Relaxed point defects in OsRuSi3 (Pbcn)

Each is one defect in a periodic cell, named by the atoms that it adds and removes. Nearby atoms may have rearranged, and its site needn't be the most stable one. Unless it was free, the lattice is the bulk crystal's, which may come from another functional.

Os in place of one Si atom (Os17Ru16Si47, charge -3, atomic moments summing to 1 μB), loosely relaxed in r2SCAN:
80
Lattice="0 8.9355 -5.5682 0 8.9355 5.5682 11.1425 0 0" pbc="T T T"
Si 2.016 8.322 -5.124
Os 2.913 10.388 -4.289
Ru 0.011 9.218 -4.167
Ru 5.644 9.597 -4.193
Os 8.413 10.59 -4.094
Si 3.98 8.153 -3.405
Si 9.143 8.368 -3.265
Si 4.746 11.57 -3.163
Si 0.834 7.121 -3.133
Si 6.387 6.268 -2.454
Si 10.372 10.839 -2.496
Si 3.449 13.88 -2.352
Si 3.573 5.009 -2.266
Si 1.933 9.528 -2.312
Si 9.632 5.297 -2.164
Si 7.038 9.813 -2.204
Os 2.92 2.753 -1.473
Os 2.732 7.264 -1.485
Os 2.794 11.679 -1.509
Ru 0.063 3.768 -1.357
Ru 5.62 4.097 -1.43
Ru 5.557 8.214 -1.404
Ru 11.121 8.589 -1.384
Ru 5.519 13.037 -1.408
Os 8.351 2.792 -1.295
Os 8.392 7.252 -1.32
Os 8.256 11.696 -1.312
Ru 11.074 12.722 -1.234
Si 1.258 5.635 -0.593
Si 4.064 9.819 -0.614
Si 1.462 14.279 -0.591
Si 7.592 5.005 -0.464
Si 9.126 9.513 -0.504
Si 7.559 13.936 -0.518
Si 4.709 15.2 -0.372
Si 0.924 1.807 -0.29
Si 4.721 6.256 -0.341
Si 0.796 10.774 -0.301
Si 10.247 7.187 0.335
Si 6.39 11.569 0.307
Si 10.315 16.022 0.34
Si 6.426 2.656 0.352
Si 3.574 12.822 0.437
Si 1.996 8.4 0.472
Si 3.292 3.871 0.623
Si 7.012 8.017 0.568
Si 9.599 12.559 0.6
Si 7.012 16.866 0.581
Si 9.84 3.399 0.687
Ru 11.061 5.305 1.334
Os 2.815 6.176 1.287
Os 2.738 10.604 1.303
Os 2.834 15.037 1.309
Ru 5.525 4.771 1.366
Ru 11.132 9.3 1.406
Ru 5.564 9.631 1.378
Ru 5.568 13.749 1.364
Os 8.256 6.171 1.479
Os 8.402 10.621 1.479
Ru 11.137 14.102 1.452
Os 8.309 15.034 1.469
Os 0.976 3.098 1.809
Si 4.079 8.027 2.19
Si 1.545 12.541 2.227
Si 7.599 3.921 2.286
Si 9.111 8.399 2.302
Si 7.534 12.824 2.324
Si 0.817 7.148 2.425
Si 4.752 11.586 2.418
Si 6.374 6.25 3.092
Si 10.347 10.772 3.133
Si 2.035 9.481 3.284
Si 9.797 5.479 3.366
Si 7.047 9.856 3.365
Os 2.715 7.217 4.074
Ru 5.584 8.214 4.144
Ru 0.004 8.583 4.181
Os 8.403 7.25 4.253
Si 4.276 9.923 4.936
Si 9.133 9.472 5.082

Os in place of one Si atom (Os17Ru16Si47, charge -5, atomic moments summing to 0.9 μB), loosely relaxed in r2SCAN:
80
Lattice="0 8.9355 -5.5682 0 8.9355 5.5682 11.1425 0 0" pbc="T T T"
Si 1.902 8.312 -5.1
Si 7.044 8.1 -4.976
Ru 11.069 9.258 -4.156
Ru 5.542 9.676 -4.155
Os 2.66 10.331 -4.148
Os 8.359 10.644 -4.095
Si 3.909 8.172 -3.361
Si 9.09 8.392 -3.26
Si 0.805 7.062 -3.057
Si 4.616 11.586 -3.086
Si 6.375 6.326 -2.496
Si 10.293 10.787 -2.471
Si 3.573 4.998 -2.338
Si 9.699 5.412 -2.189
Si 1.966 9.449 -2.159
Si 7.024 9.83 -2.19
Os 2.805 2.789 -1.642
Ru 5.645 4.165 -1.488
Os 2.697 7.201 -1.477
Ru 0.001 3.748 -1.374
Ru 5.53 8.255 -1.413
Ru 11.087 8.565 -1.357
Os 2.782 11.758 -1.43
Ru 11.114 12.699 -1.373
Ru 5.578 13.069 -1.427
Os 8.309 2.791 -1.302
Os 8.371 7.262 -1.308
Os 8.276 11.723 -1.316
Si 4.146 9.927 -0.583
Si 1.591 14.185 -0.618
Si 3.977 0.95 -0.541
Si 1.8 4.994 -0.463
Si 7.617 5.046 -0.505
Si 9.062 9.469 -0.46
Si 7.599 13.96 -0.49
Si 4.632 6.217 -0.401
Si 0.887 1.825 -0.259
Si 0.774 10.753 -0.322
Si 4.707 15.267 -0.328
Si 10.348 7.071 0.335
Si 6.421 11.593 0.34
Si 6.275 2.747 0.354
Si 10.308 16.056 0.354
Si 1.97 8.38 0.463
Si 3.561 12.845 0.505
Si 9.633 3.629 0.605
Os 3.741 3.759 0.578
Si 6.616 7.543 0.637
Si 9.697 12.478 0.558
Os 2.851 6.307 1.345
Os 2.726 10.585 1.279
Ru 5.574 13.767 1.335
Os 2.815 15.075 1.305
Ru 0.055 5.145 1.408
Ru 5.775 5.165 1.369
Ru 11.127 9.3 1.422
Ru 5.6 9.618 1.382
Ru 11.12 14.101 1.391
Os 8.411 6.13 1.48
Os 8.427 10.663 1.481
Os 8.287 15.1 1.465
Si 1.78 3.627 1.995
Si 4.004 8.174 2.223
Si 9.061 8.392 2.21
Si 1.398 12.448 2.154
Si 7.566 3.941 2.314
Si 7.565 12.872 2.315
Si 0.837 7.126 2.445
Si 4.752 11.558 2.435
Si 3.643 4.996 3.104
Si 6.403 6.346 3.241
Si 10.311 10.759 3.153
Si 1.975 9.508 3.278
Si 9.791 5.473 3.375
Si 7.077 9.834 3.355
Os 2.727 7.258 4.11
Ru 5.553 8.304 4.216
Ru 11.139 8.579 4.196
Os 8.409 7.293 4.251
Si 9.156 9.521 5.106

Si in place of one Ru atom (Os16Ru15Si49, charge +2), relaxed in r2SCAN:
80
Lattice="0 8.9355 -5.5682 0 8.9355 5.5682 11.1425 0 0" pbc="T T T"
Si 2.017 8.386 -5.086
Si 7.043 8.046 -4.952
Os 2.703 10.661 -4.274
Ru 0.007 9.284 -4.201
Ru 5.569 9.637 -4.168
Os 8.45 10.624 -4.1
Si 4.14 7.986 -3.36
Si 9.157 8.386 -3.26
Si 0.836 7.115 -3.13
Si 4.732 11.579 -3.128
Si 10.338 10.757 -2.459
Si 6.42 6.286 -2.413
Si 3.605 5.031 -2.309
Si 2.013 9.493 -2.322
Si 3.618 13.993 -2.278
Si 9.739 5.426 -2.179
Si 7.069 9.848 -2.201
Si 9.252 14.087 -1.893
Os 2.838 2.791 -1.512
Ru 0.042 3.735 -1.541
Os 2.76 7.248 -1.488
Os 2.825 11.725 -1.483
Ru 5.591 4.113 -1.389
Ru 5.587 8.251 -1.39
Ru 0.005 8.572 -1.408
Ru 11.119 12.73 -1.43
Ru 5.543 13.022 -1.375
Os 8.325 2.79 -1.31
Os 8.417 7.266 -1.294
Os 8.316 11.771 -1.288
Si 1.56 5.278 -0.652
Si 4.119 9.861 -0.598
Si 1.452 14.336 -0.591
Si 9.148 9.497 -0.484
Si 0.841 1.829 -0.368
Si 7.608 5.007 -0.439
Si 4.775 6.298 -0.327
Si 0.833 10.754 -0.344
Si 7.398 13.988 -0.344
Si 4.724 15.26 -0.292
Si 6.421 2.608 0.295
Si 6.397 11.563 0.345
Si 10.3 16.052 0.309
Si 3.628 3.89 0.425
Si 10.218 7.146 0.376
Si 9.952 3.379 0.456
Si 2.028 8.348 0.463
Si 3.596 12.833 0.46
Si 7.042 8.035 0.6
Si 9.66 12.505 0.641
Os 2.851 6.092 1.291
Os 2.736 10.6 1.289
Os 2.84 15.067 1.305
Ru 5.575 4.812 1.401
Ru 11.14 9.209 1.359
Ru 5.572 9.633 1.401
Ru 5.574 13.76 1.404
Ru 0.002 14.118 1.355
Os 8.269 6.157 1.544
Os 8.411 10.606 1.472
Os 8.3 15.097 1.515
Si 10.65 5.134 1.859
Si 1.549 12.553 2.118
Si 1.656 3.802 2.214
Si 4.093 8.031 2.192
Si 7.54 3.859 2.26
Si 7.581 12.856 2.325
Si 0.87 7.068 2.365
Si 9.135 8.374 2.358
Si 4.747 11.564 2.463
Si 6.346 6.293 3.134
Si 10.323 10.721 3.069
Si 1.986 9.478 3.24
Si 7.051 9.827 3.383
Os 2.724 7.25 4.082
Ru 11.126 8.566 4.137
Ru 5.546 8.243 4.193
Os 8.345 7.263 4.306
Si 4.073 9.845 4.992
Si 9.135 9.489 5.07

Si in place of one Ru atom (Os16Ru15Si49, charge +4), loosely relaxed in r2SCAN:
80
Lattice="0 8.9355 -5.5682 0 8.9355 5.5682 11.1425 0 0" pbc="T T T"
Si 2.112 8.456 -5.09
Os 2.785 10.664 -4.263
Si 10.789 9.185 -4.194
Ru 5.62 9.613 -4.181
Os 8.47 10.645 -4.117
Si 4.196 7.968 -3.355
Si 8.837 8.309 -3.386
Si 4.784 11.582 -3.106
Si 0.849 6.757 -2.803
Si 6.383 6.271 -2.413
Si 10.297 10.786 -2.429
Si 3.602 5.051 -2.334
Si 2.139 9.516 -2.286
Si 3.593 13.975 -2.316
Si 9.561 5.255 -2.199
Si 7.022 9.894 -2.213
Os 2.858 2.85 -1.469
Os 2.761 7.273 -1.45
Ru 0.05 8.63 -1.549
Os 2.85 11.765 -1.46
Ru 0.016 3.767 -1.364
Ru 5.585 4.099 -1.398
Ru 5.591 8.256 -1.385
Ru 0.014 12.698 -1.411
Ru 5.585 13.062 -1.4
Os 8.33 2.824 -1.324
Os 8.426 7.248 -1.333
Os 8.314 11.716 -1.336
Si 4.22 1.05 -0.589
Si 4.139 9.891 -0.579
Si 1.55 14.236 -0.581
Si 7.545 5.046 -0.469
Si 1.592 5.269 -0.545
Si 9.158 9.469 -0.518
Si 7.6 13.931 -0.533
Si 0.86 10.751 -0.355
Si 4.723 15.22 -0.386
Si 0.928 1.885 -0.258
Si 4.758 6.328 -0.3
Si 10.235 15.854 0.244
Si 10.351 7.136 0.272
Si 6.399 11.576 0.301
Si 6.429 2.667 0.363
Si 3.629 3.94 0.493
Si 2.027 8.391 0.514
Si 3.534 12.876 0.521
Si 9.622 3.698 0.596
Si 7.08 8.056 0.574
Si 9.719 12.413 0.577
Si 6.812 16.699 0.555
Os 2.854 6.165 1.322
Os 2.735 10.613 1.328
Os 2.814 15.161 1.318
Ru 5.61 4.842 1.382
Ru 0.029 5.23 1.392
Ru 0.008 9.29 1.421
Ru 5.573 9.646 1.38
Ru 5.54 13.79 1.39
Ru 11.13 14.065 1.396
Os 8.342 6.145 1.457
Os 8.41 10.597 1.452
Os 8.251 15.011 1.454
Si 1.514 3.612 2.18
Si 4.085 8.058 2.206
Si 1.362 12.365 2.203
Si 7.592 3.936 2.306
Si 9.107 8.38 2.257
Si 7.536 12.814 2.268
Si 4.736 11.61 2.42
Si 0.834 7.16 2.491
Si 6.414 6.323 3.089
Si 10.315 10.745 3.171
Si 9.702 5.378 3.347
Si 2.039 9.511 3.321
Si 6.909 10.015 3.346
Os 2.72 7.267 4.102
Os 8.423 7.245 4.239
Ru 5.574 8.276 4.155
Ru 0.047 8.674 4.438
Si 8.93 9.483 4.974

Si in place of one Ru atom (Os16Ru15Si49, charge -2), loosely relaxed in r2SCAN:
80
Lattice="0 8.9355 -5.5682 0 8.9355 5.5682 11.1425 0 0" pbc="T T T"
Si 1.994 8.386 -5.097
Si 7.137 8.133 -4.942
Os 2.733 10.63 -4.284
Ru 11.129 9.336 -4.216
Ru 5.56 9.639 -4.176
Os 8.388 10.541 -4.111
Si 4.081 8.038 -3.37
Si 9.179 8.375 -3.222
Si 4.723 11.605 -3.165
Si 0.84 7.132 -3.124
Si 6.422 6.291 -2.421
Si 10.315 10.769 -2.442
Si 1.973 9.527 -2.327
Si 3.609 13.993 -2.3
Si 3.505 5.027 -2.231
Si 9.719 5.377 -2.186
Si 7.009 9.904 -2.191
Si 9.276 14.074 -1.959
Os 2.886 2.743 -1.522
Ru 0.07 3.74 -1.539
Os 2.74 7.29 -1.482
Os 2.827 11.737 -1.509
Ru 5.596 4.129 -1.411
Ru 5.586 8.255 -1.396
Ru 11.117 8.626 -1.429
Ru 5.54 13.028 -1.387
Os 8.333 2.787 -1.309
Os 8.434 7.23 -1.284
Os 8.29 11.767 -1.282
Ru 11.06 12.695 -1.315
Si 4.091 9.85 -0.613
Si 1.438 14.317 -0.591
Si 1.107 5.664 -0.462
Si 9.138 9.464 -0.476
Si 0.871 1.84 -0.392
Si 7.621 4.996 -0.428
Si 7.416 13.985 -0.358
Si 4.767 6.292 -0.347
Si 0.834 10.75 -0.338
Si 4.733 15.265 -0.284
Si 6.413 2.623 0.287
Si 10.34 6.987 0.343
Si 6.402 11.575 0.342
Si 10.304 16.058 0.314
Si 3.575 3.937 0.392
Si 3.592 12.838 0.448
Si 9.982 3.259 0.52
Si 2.058 8.348 0.51
Si 7.047 8.023 0.592
Si 9.69 12.487 0.642
Os 2.908 6.146 1.276
Os 2.746 10.608 1.282
Os 2.838 15.057 1.316
Ru 5.573 4.8 1.385
Ru 0.02 9.168 1.36
Ru 5.587 9.642 1.392
Ru 5.582 13.757 1.39
Ru 0.006 14.133 1.381
Os 8.247 6.17 1.54
Os 8.428 10.594 1.474
Os 8.307 15.097 1.51
Si 10.792 4.958 1.896
Si 1.693 3.844 2.099
Si 7.563 3.861 2.234
Si 4.108 8.045 2.202
Si 1.566 12.57 2.157
Si 9.172 8.321 2.322
Si 7.588 12.853 2.319
Si 0.844 6.989 2.414
Si 4.756 11.581 2.443
Si 6.351 6.28 3.125
Si 10.353 10.722 3.063
Si 1.997 9.462 3.227
Si 7.077 9.811 3.373
Os 2.728 7.241 4.092
Ru 0.011 8.582 4.149
Ru 5.56 8.235 4.188
Os 8.359 7.253 4.296
Si 9.162 9.487 5.048
Si 4.105 9.84 4.985

Si in place of one Ru atom (Os16Ru15Si49, charge -4), loosely relaxed in r2SCAN:
80
Lattice="0 8.9355 -5.5682 0 8.9355 5.5682 11.1425 0 0" pbc="T T T"
Si 7.081 8.045 -4.978
Si 1.821 8.459 -4.976
Si 10.7 9.529 -4.595
Ru 5.592 9.626 -4.174
Os 2.836 10.619 -4.249
Os 8.366 10.553 -4.141
Si 4.079 8.061 -3.375
Si 1.092 12.008 -3.353
Si 9.302 8.327 -3.243
Si 0.865 7.23 -3.146
Si 4.765 11.594 -3.109
Si 10.409 10.646 -2.458
Si 6.426 6.299 -2.443
Si 1.994 9.514 -2.305
Si 3.496 13.958 -2.294
Si 3.602 5.05 -2.238
Si 9.603 5.314 -2.199
Si 7.104 9.798 -2.215
Si 9.602 14.219 -2.219
Os 2.832 11.735 -1.457
Os 2.89 2.822 -1.447
Ru 0.039 3.835 -1.434
Ru 5.621 4.12 -1.404
Os 2.781 7.296 -1.432
Ru 5.593 8.245 -1.378
Os 8.329 11.744 -1.358
Ru 5.54 13.076 -1.39
Os 8.326 2.848 -1.348
Os 8.423 7.27 -1.312
Ru 0.034 8.562 -1.324
Ru 0.009 12.743 -1.329
Si 4.013 9.775 -0.603
Si 1.507 14.306 -0.554
Si 7.616 5.031 -0.456
Si 1.46 5.456 -0.545
Si 9.175 9.505 -0.493
Si 7.552 13.952 -0.505
Si 0.912 1.875 -0.31
Si 4.779 6.309 -0.304
Si 0.841 10.788 -0.278
Si 4.712 15.25 -0.329
Si 6.406 11.577 0.27
Si 10.259 16.048 0.299
Si 6.388 2.665 0.354
Si 10.323 7.07 0.37
Si 1.987 8.383 0.521
Si 3.596 12.853 0.472
Si 10.019 3.17 0.561
Si 3.503 3.945 0.577
Si 7.079 8.084 0.583
Si 9.66 12.552 0.578
Os 2.864 6.2 1.341
Os 2.746 10.622 1.334
Ru 5.588 4.835 1.39
Ru 0.011 5.096 1.419
Ru 0.001 9.288 1.413
Ru 5.568 9.665 1.374
Os 8.403 10.615 1.448
Ru 5.583 13.759 1.389
Ru 0.007 14.183 1.41
Os 2.857 15.026 1.351
Os 8.297 6.184 1.475
Os 8.299 15.046 1.461
Si 7.647 3.903 2.204
Si 4.075 8.083 2.23
Si 1.587 12.638 2.218
Si 9.135 8.392 2.301
Si 7.573 12.848 2.255
Si 4.735 11.62 2.441
Si 0.823 7.074 2.497
Si 6.378 6.295 3.118
Si 10.335 10.816 3.077
Si 1.957 9.53 3.28
Si 6.871 10.057 3.344
Os 8.394 7.221 4.235
Os 2.709 7.329 4.162
Ru 5.578 8.264 4.157
Ru 11.084 8.619 4.167
Si 8.914 9.498 4.871
Si 4.029 9.759 4.986

Si in place of one Ru atom (Os16Ru15Si49, charge +3, atomic moments summing to 0.8 μB), relaxed in r2SCAN:
80
Lattice="0 8.9355 -5.5682 0 8.9355 5.5682 11.1425 0 0" pbc="T T T"
Si 2.053 8.404 -5.013
Os 2.768 10.667 -4.255
Si 10.983 9.089 -4.18
Ru 5.602 9.614 -4.181
Os 8.454 10.655 -4.115
Si 4.189 7.962 -3.357
Si 8.95 8.319 -3.395
Si 4.78 11.58 -3.11
Si 0.874 6.854 -2.904
Si 10.285 10.783 -2.469
Si 6.388 6.276 -2.42
Si 3.596 5.035 -2.314
Si 2.148 9.519 -2.265
Si 3.588 13.982 -2.307
Si 9.576 5.275 -2.2
Si 7.058 9.85 -2.224
Os 2.849 2.83 -1.462
Os 2.753 7.271 -1.45
Ru 0.039 8.647 -1.541
Os 2.847 11.762 -1.461
Ru 0.007 3.764 -1.364
Ru 5.582 4.108 -1.393
Ru 5.587 8.255 -1.385
Ru 0.011 12.699 -1.418
Ru 5.577 13.062 -1.399
Os 8.321 2.825 -1.322
Os 8.428 7.265 -1.34
Os 8.308 11.718 -1.334
Si 4.13 0.954 -0.576
Si 1.566 5.291 -0.557
Si 4.152 9.902 -0.575
Si 1.532 14.259 -0.579
Si 7.546 5.052 -0.473
Si 9.163 9.486 -0.516
Si 7.593 13.935 -0.527
Si 0.853 10.758 -0.361
Si 4.729 15.219 -0.372
Si 0.901 1.874 -0.261
Si 4.755 6.328 -0.301
Si 10.228 15.88 0.247
Si 10.345 7.145 0.275
Si 6.399 11.579 0.306
Si 6.411 2.659 0.356
Si 3.619 3.935 0.491
Si 2.023 8.389 0.512
Si 3.549 12.861 0.517
Si 9.618 3.691 0.598
Si 7.091 8.071 0.574
Si 9.715 12.422 0.57
Si 6.838 16.736 0.567
Os 2.846 6.164 1.327
Os 2.734 10.611 1.33
Os 2.846 15.106 1.32
Ru 5.599 4.845 1.386
Ru 0.021 5.233 1.39
Ru 0.005 9.294 1.401
Ru 5.573 9.646 1.386
Ru 5.553 13.772 1.393
Ru 11.133 14.076 1.392
Os 8.337 6.151 1.455
Os 8.41 10.599 1.454
Os 8.255 15.019 1.455
Si 1.514 3.624 2.18
Si 4.074 8.065 2.21
Si 1.376 12.385 2.208
Si 7.58 3.935 2.305
Si 9.122 8.385 2.27
Si 7.547 12.819 2.27
Si 4.737 11.6 2.44
Si 0.828 7.16 2.493
Si 6.409 6.323 3.088
Si 10.308 10.747 3.164
Si 9.698 5.388 3.346
Si 2.011 9.514 3.315
Si 6.929 9.986 3.354
Os 2.716 7.283 4.12
Os 8.415 7.253 4.238
Ru 5.572 8.267 4.158
Ru 0.007 8.667 4.358
Si 8.952 9.492 4.997

Si in place of one Ru atom (Os16Ru15Si49, charge +5, atomic moments summing to 0.8 μB), relaxed in r2SCAN:
80
Lattice="0 8.9355 -5.5682 0 8.9355 5.5682 11.1425 0 0" pbc="T T T"
Si 2.139 8.432 -5.09
Os 2.745 10.65 -4.255
Si 10.847 9.274 -4.211
Ru 5.615 9.611 -4.181
Os 8.494 10.638 -4.111
Si 4.212 7.941 -3.349
Si 8.849 8.339 -3.333
Si 4.767 11.579 -3.112
Si 0.85 6.744 -2.802
Si 6.389 6.271 -2.4
Si 10.287 10.799 -2.396
Si 3.6 5.046 -2.327
Si 2.136 9.501 -2.268
Si 3.596 13.97 -2.318
Si 9.558 5.25 -2.193
Si 6.99 9.934 -2.209
Ru 0.02 8.633 -1.584
Os 2.852 2.844 -1.467
Os 2.841 11.757 -1.462
Ru 0.014 3.77 -1.371
Ru 5.582 4.099 -1.399
Os 2.756 7.27 -1.449
Ru 5.592 8.258 -1.384
Ru 0.012 12.709 -1.402
Ru 5.581 13.059 -1.397
Os 8.33 2.827 -1.324
Os 8.423 7.243 -1.322
Os 8.309 11.73 -1.328
Si 4.213 1.05 -0.585
Si 4.144 9.895 -0.578
Si 1.561 14.231 -0.579
Si 7.537 5.043 -0.463
Si 1.589 5.266 -0.547
Si 9.139 9.47 -0.516
Si 7.594 13.943 -0.518
Si 0.859 10.754 -0.351
Si 4.726 15.217 -0.392
Si 0.914 1.879 -0.302
Si 4.756 6.328 -0.296
Si 10.266 15.783 0.157
Si 10.344 7.139 0.279
Si 6.399 11.583 0.311
Si 6.437 2.659 0.357
Si 3.621 3.933 0.491
Si 2.036 8.387 0.521
Si 3.553 12.87 0.513
Si 9.616 3.711 0.59
Si 7.077 8.057 0.579
Si 9.725 12.408 0.584
Si 6.799 16.683 0.558
Os 2.852 6.159 1.322
Os 2.739 10.612 1.329
Os 2.822 15.147 1.319
Ru 5.603 4.829 1.383
Ru 0.024 5.23 1.391
Ru 0.008 9.286 1.411
Ru 5.573 9.648 1.382
Ru 5.559 13.809 1.388
Ru 11.138 14.057 1.396
Os 8.336 6.144 1.459
Os 8.41 10.601 1.456
Os 8.288 15.05 1.456
Si 1.523 3.644 2.19
Si 4.086 8.058 2.204
Si 1.373 12.368 2.199
Si 7.586 3.936 2.309
Si 9.102 8.382 2.256
Si 7.551 12.829 2.267
Si 4.739 11.608 2.425
Si 0.833 7.156 2.487
Si 6.412 6.324 3.085
Si 10.309 10.749 3.159
Si 9.689 5.369 3.339
Si 2.037 9.5 3.316
Si 6.908 10.016 3.349
Os 2.722 7.262 4.098
Os 8.418 7.246 4.235
Ru 5.572 8.277 4.155
Ru 0.03 8.659 4.427
Si 8.929 9.481 4.975

Si in place of one Ru atom (Os16Ru15Si49, charge -1, atomic moments summing to 0.7 μB), loosely relaxed in r2SCAN:
80
Lattice="0 8.9355 -5.5682 0 8.9355 5.5682 11.1425 0 0" pbc="T T T"
Si 2.003 8.386 -5.096
Si 7.125 8.12 -4.948
Os 2.724 10.638 -4.279
Ru 11.14 9.322 -4.217
Ru 5.568 9.639 -4.175
Os 8.417 10.582 -4.11
Si 4.098 8.021 -3.366
Si 9.179 8.381 -3.233
Si 4.722 11.6 -3.164
Si 0.841 7.129 -3.134
Si 6.419 6.287 -2.423
Si 10.329 10.757 -2.445
Si 1.991 9.515 -2.327
Si 3.608 13.985 -2.289
Si 3.506 5.021 -2.231
Si 9.709 5.374 -2.196
Si 7.018 9.897 -2.198
Si 9.274 14.071 -1.917
Os 2.881 2.74 -1.519
Ru 0.059 3.744 -1.541
Os 2.736 7.282 -1.478
Os 2.834 11.728 -1.496
Ru 5.593 4.125 -1.41
Ru 5.586 8.25 -1.395
Ru 11.123 8.627 -1.437
Ru 11.094 12.703 -1.362
Ru 5.547 13.02 -1.391
Os 8.333 2.789 -1.314
Os 8.435 7.237 -1.289
Os 8.304 11.766 -1.288
Si 4.102 9.848 -0.605
Si 1.444 14.326 -0.588
Si 1.104 5.658 -0.486
Si 9.138 9.464 -0.477
Si 0.865 1.842 -0.391
Si 7.612 4.999 -0.437
Si 7.407 13.984 -0.35
Si 4.754 6.287 -0.345
Si 0.842 10.746 -0.342
Si 4.737 15.262 -0.281
Si 6.413 2.622 0.287
Si 10.335 7.029 0.31
Si 6.405 11.566 0.343
Si 10.304 16.06 0.314
Si 3.558 3.93 0.398
Si 9.978 3.329 0.491
Si 2.058 8.345 0.512
Si 3.594 12.833 0.458
Si 7.042 8 0.593
Si 9.698 12.476 0.638
Os 2.874 6.121 1.287
Os 2.747 10.602 1.285
Os 2.841 15.054 1.318
Ru 5.57 4.801 1.384
Ru 0.015 9.175 1.354
Ru 5.589 9.628 1.393
Ru 5.584 13.753 1.389
Ru 0.008 14.125 1.366
Os 8.275 6.148 1.542
Os 8.429 10.593 1.471
Os 8.306 15.1 1.509
Si 10.734 5.097 1.887
Si 1.646 3.812 2.165
Si 7.554 3.859 2.244
Si 4.119 8.016 2.197
Si 1.57 12.568 2.155
Si 9.17 8.329 2.327
Si 7.589 12.851 2.314
Si 0.843 7.027 2.43
Si 4.758 11.568 2.448
Si 6.36 6.274 3.128
Si 10.349 10.72 3.066
Si 2.003 9.465 3.234
Si 7.076 9.81 3.373
Os 2.733 7.241 4.092
Ru 0.011 8.59 4.15
Ru 5.562 8.229 4.187
Os 8.36 7.255 4.299
Si 4.095 9.828 4.987
Si 9.16 9.491 5.053

Si in place of one Ru atom (Os16Ru15Si49, charge -3, atomic moments summing to 0.8 μB), loosely relaxed in r2SCAN:
80
Lattice="0 8.9355 -5.5682 0 8.9355 5.5682 11.1425 0 0" pbc="T T T"
Si 7.078 8.043 -4.979
Si 1.845 8.436 -4.985
Si 10.701 9.557 -4.567
Ru 5.589 9.625 -4.175
Os 2.822 10.617 -4.246
Os 8.37 10.556 -4.15
Si 4.088 8.048 -3.376
Si 1.166 12.083 -3.356
Si 9.277 8.321 -3.244
Si 0.857 7.238 -3.149
Si 4.767 11.59 -3.11
Si 6.423 6.298 -2.444
Si 10.395 10.645 -2.439
Si 2.004 9.506 -2.3
Si 3.511 13.954 -2.298
Si 3.598 5.05 -2.244
Si 9.609 5.325 -2.2
Si 7.096 9.804 -2.215
Si 9.607 14.218 -2.218
Os 2.891 2.815 -1.455
Os 2.836 11.733 -1.46
Ru 0.038 3.837 -1.437
Ru 5.613 4.116 -1.403
Os 2.777 7.295 -1.433
Ru 5.592 8.243 -1.381
Os 8.329 11.744 -1.35
Ru 5.549 13.072 -1.395
Os 8.32 2.846 -1.343
Os 8.418 7.267 -1.305
Ru 0.033 8.56 -1.32
Ru 0.005 12.712 -1.347
Si 4.019 9.775 -0.599
Si 1.509 14.289 -0.563
Si 7.605 5.03 -0.456
Si 1.446 5.467 -0.55
Si 9.167 9.499 -0.488
Si 7.553 13.952 -0.497
Si 0.908 1.887 -0.316
Si 4.774 6.309 -0.305
Si 0.839 10.77 -0.277
Si 4.717 15.249 -0.329
Si 6.408 11.574 0.273
Si 10.266 16.04 0.294
Si 6.378 2.666 0.355
Si 10.322 7.075 0.378
Si 9.976 3.213 0.547
Si 1.99 8.382 0.525
Si 3.601 12.854 0.467
Si 3.514 3.942 0.56
Si 7.065 8.068 0.586
Si 9.666 12.544 0.584
Os 2.862 6.192 1.339
Os 2.742 10.626 1.33
Os 2.857 15.028 1.342
Ru 5.587 4.835 1.391
Ru 0.008 5.091 1.417
Ru 0.001 9.279 1.431
Ru 5.567 9.66 1.373
Ru 5.586 13.758 1.388
Ru 0.008 14.188 1.401
Os 8.299 6.178 1.475
Os 8.405 10.618 1.453
Os 8.298 15.053 1.464
Si 7.64 3.902 2.216
Si 4.089 8.064 2.225
Si 1.587 12.639 2.214
Si 9.119 8.394 2.296
Si 7.576 12.851 2.256
Si 4.733 11.62 2.433
Si 0.821 7.081 2.5
Si 6.387 6.293 3.12
Si 10.336 10.815 3.085
Si 1.962 9.525 3.277
Si 6.845 10.081 3.346
Os 2.714 7.315 4.147
Os 8.405 7.221 4.236
Ru 5.583 8.263 4.159
Ru 11.098 8.628 4.208
Si 8.91 9.499 4.867
Si 4.038 9.765 4.984
